Relaxed structures: I41/a CaMoO4(001) on Cmcm Ca3VN3(100)

2 cells of CaMoO4(001) on 1 of Ca3VN3(100), with [100] along [001]; the film is strained by −1.0% and −3.1% in the plane and +1.9% along its normal. The learned potential PET-MAD placed the film on the substrate, for up to three pairs of terminations. DFT then relaxed up to 6 Å on each side of the interface, with the rest of the substrate held and the rest of the film rigid, and the same atoms of each slab alone.

The interface (50 Ca, 14 Mo, 36 N, 56 O and 12 V atoms), relaxed in r2SCAN+rVV10:
168
Lattice="5.0464 0 0 0 10.3174 0 0 0 60.48" pbc="T T F"
Ca 3.779 1.052 7.304
Ca 1.253 9.262 7.307
N 1.248 1.168 7.589
N 3.774 9.152 7.595
V 1.262 2.07 9.122
V 3.784 8.243 9.123
N 1.251 3.869 9.212
Ca 3.778 4.103 9.22
Ca 1.256 6.209 9.21
N 3.774 6.444 9.206
N 1.257 1.303 10.765
N 3.781 9.006 10.769
Ca 3.783 1.162 10.927
Ca 1.259 9.144 10.929
Ca 1.256 3.953 11.574
Ca 3.779 6.368 11.574
N 3.777 3.891 11.72
N 1.251 6.432 11.718
Ca 1.262 1.119 13.345
N 3.785 1.311 13.345
V 3.785 3.124 13.345
V 1.262 7.194 13.345
N 1.262 9.007 13.345
Ca 3.785 9.199 13.345
N 3.785 3.875 14.988
N 1.262 6.442 14.988
Ca 1.262 3.966 15.161
Ca 3.785 6.351 15.161
Ca 3.785 1.192 15.777
Ca 1.262 9.125 15.777
N 1.262 1.284 15.95
N 3.785 9.034 15.95
V 1.262 2.035 17.593
N 1.262 3.848 17.593
Ca 3.785 4.04 17.593
Ca 1.262 6.277 17.593
N 3.785 6.47 17.593
V 3.785 8.282 17.593
N 1.262 1.284 19.236
N 3.785 9.034 19.236
Ca 3.785 1.192 19.408
Ca 1.262 9.125 19.408
Ca 1.262 3.966 20.025
Ca 3.785 6.351 20.025
N 3.785 3.875 20.197
N 1.262 6.442 20.197
Ca 1.262 1.119 21.841
N 3.785 1.311 21.841
V 3.785 3.124 21.841
V 1.262 7.194 21.841
N 1.262 9.007 21.841
Ca 3.785 9.199 21.841
N 3.785 3.875 23.484
N 1.262 6.442 23.484
Ca 1.262 3.966 23.656
Ca 3.785 6.351 23.656
Ca 3.785 1.192 24.273
Ca 1.262 9.125 24.273
N 1.262 1.284 24.445
N 3.785 9.034 24.445
V 1.262 2.035 26.088
N 1.262 3.848 26.088
Ca 3.785 4.04 26.088
Ca 1.262 6.277 26.088
N 3.785 6.47 26.088
V 3.785 8.282 26.088
N 1.247 1.296 27.732
N 3.773 9.067 27.705
Ca 1.252 9.148 27.833
Ca 3.773 1.245 27.922
Ca 3.806 6.306 28.492
N 1.281 6.487 28.489
Ca 1.248 3.982 28.613
N 3.772 3.826 28.857
V 1.275 7.153 30.151
N 1.184 8.972 30.232
Ca 3.774 9.206 30.213
N 3.748 1.225 30.303
Ca 1.232 0.981 30.352
V 3.736 2.998 30.482
N 0.932 6.036 31.43
N 3.701 3.755 32.132
Ca 3.682 6.057 32.107
Ca 1.191 3.938 32.289
O 0.451 2.148 33.857
O 2.559 0.278 33.955
O 2.171 5.396 33.993
O 4.823 7.014 34.022
Ca 3.741 3.617 34.78
Mo 1.377 1.11 34.947
Ca 3.724 8.852 35.022
Mo 1.044 6.289 35.059
O 0.372 10.165 35.721
O 1.989 7.625 35.791
O 0.243 4.927 35.906
O 2.215 2.338 35.952
O 4.652 2.332 36.717
O 2.806 5.068 36.751
O 4.581 7.474 36.762
O 2.893 10.165 36.777
Mo 3.737 1.146 37.687
Mo 3.703 6.243 37.736
Ca 1.203 3.681 37.758
Ca 1.195 8.865 37.755
O 4.967 0.336 38.672
O 2.526 1.931 38.712
O 4.936 5.452 38.728
O 2.482 7.082 38.702
O 4.973 2.925 39.637
O 2.476 4.474 39.639
O 4.973 8.084 39.637
O 2.476 9.633 39.639
Ca 1.2 1.119 40.613
Mo 3.724 3.698 40.628
Ca 1.2 6.278 40.613
Mo 3.724 8.857 40.628
O 2.928 2.443 41.598
O 4.526 4.947 41.603
O 2.928 7.602 41.598
O 4.526 10.105 41.603
O 0.403 2.446 42.508
O 2.004 4.947 42.505
O 0.403 7.604 42.508
O 2.004 10.106 42.505
Ca 3.724 1.119 43.494
Mo 1.2 3.7 43.479
Ca 3.724 6.278 43.494
Mo 1.2 8.858 43.479
O 2.447 2.922 44.471
O 5 4.475 44.471
O 2.447 8.081 44.471
O 5 9.634 44.471
O 2.45 0.346 45.396
O 4.999 1.895 45.397
O 2.45 5.504 45.396
O 4.999 7.054 45.397
Mo 1.201 1.119 46.387
Ca 3.723 3.698 46.372
Mo 1.201 6.277 46.387
Ca 3.723 8.857 46.372
O 2.003 2.367 47.362
O 0.405 5.022 47.357
O 2.003 7.526 47.362
O 0.405 10.181 47.357
O 4.527 2.373 48.285
O 2.924 5.022 48.287
O 4.527 7.532 48.285
O 2.924 10.18 48.287
Mo 3.723 1.12 49.247
Mo 3.723 6.279 49.247
Ca 1.199 3.697 49.279
Ca 1.199 8.856 49.279
O 4.959 0.295 50.215
O 2.489 1.945 50.219
O 4.959 5.453 50.215
O 2.489 7.104 50.219
O 4.99 2.835 51.2
O 2.458 4.562 51.192
O 4.99 7.994 51.2
O 2.458 9.721 51.192
Ca 1.199 1.117 52.065
Mo 3.721 3.698 52.126
Ca 1.199 6.276 52.065
Mo 3.721 8.857 52.126
O 2.859 2.523 53.099
O 4.578 4.877 53.098
O 2.859 7.682 53.099
O 4.578 10.035 53.098

The strained slab of I41/a CaMoO4(001) alone (14 Ca, 14 Mo and 56 O atoms), relaxed in r2SCAN+rVV10:
84
Lattice="5.0464 0 0 0 10.3174 0 0 0 33.6" pbc="T T F"
O 2.342 0.263 7.223
O 0.051 2.001 7.223
O 2.342 5.421 7.223
O 0.05 7.159 7.223
Mo 1.196 1.132 8.219
Ca 3.72 3.711 8.23
Mo 1.196 6.29 8.218
Ca 3.72 8.87 8.23
O 2.077 2.407 9.134
O 0.316 5.015 9.133
O 2.077 7.565 9.133
O 0.316 10.174 9.134
O 4.562 2.386 10.062
O 2.878 5.035 10.062
O 4.562 7.545 10.062
O 2.878 10.194 10.062
Mo 3.721 1.131 11.002
Ca 1.198 3.71 11.031
Mo 3.721 6.289 11.002
Ca 1.198 8.869 11.031
O 4.948 0.34 11.999
O 2.493 1.921 11.999
O 4.948 5.498 11.999
O 2.493 7.079 11.999
O 4.97 2.934 12.938
O 2.473 4.484 12.94
O 4.97 8.093 12.938
O 2.473 9.643 12.94
Ca 1.196 1.129 13.914
Mo 3.721 3.708 13.929
Ca 1.196 6.287 13.914
Mo 3.721 8.866 13.929
O 2.925 2.453 14.899
O 4.523 4.956 14.904
O 2.925 7.611 14.899
O 4.523 10.115 14.904
O 0.4 2.455 15.809
O 2 4.957 15.806
O 0.4 7.614 15.809
O 2 10.115 15.806
Ca 3.721 1.129 16.795
Mo 1.197 3.709 16.781
Ca 3.721 6.287 16.795
Mo 1.197 8.868 16.781
O 2.444 2.932 17.772
O 4.996 4.485 17.772
O 2.444 8.091 17.772
O 4.996 9.643 17.772
O 2.446 0.355 18.697
O 4.996 1.905 18.699
O 2.446 5.514 18.697
O 4.996 7.063 18.699
Mo 1.198 1.128 19.688
Ca 3.72 3.708 19.673
Mo 1.198 6.287 19.688
Ca 3.72 8.867 19.673
O 2 2.377 20.663
O 0.401 5.032 20.658
O 2 7.535 20.663
O 0.401 10.191 20.658
O 4.524 2.383 21.586
O 2.921 5.031 21.588
O 4.524 7.541 21.586
O 2.921 10.19 21.588
Mo 3.72 1.13 22.548
Mo 3.72 6.289 22.548
Ca 1.196 3.707 22.581
Ca 1.196 8.866 22.581
O 4.955 0.304 23.517
O 2.486 1.955 23.52
O 4.955 5.463 23.517
O 2.486 7.113 23.52
O 4.987 2.845 24.501
O 2.454 4.572 24.493
O 4.987 8.003 24.501
O 2.454 9.731 24.493
Ca 1.196 1.127 25.366
Mo 3.718 3.708 25.427
Ca 1.196 6.285 25.366
Mo 3.718 8.866 25.427
O 2.856 2.532 26.401
O 4.575 4.886 26.399
O 2.856 7.691 26.401
O 4.575 10.045 26.399
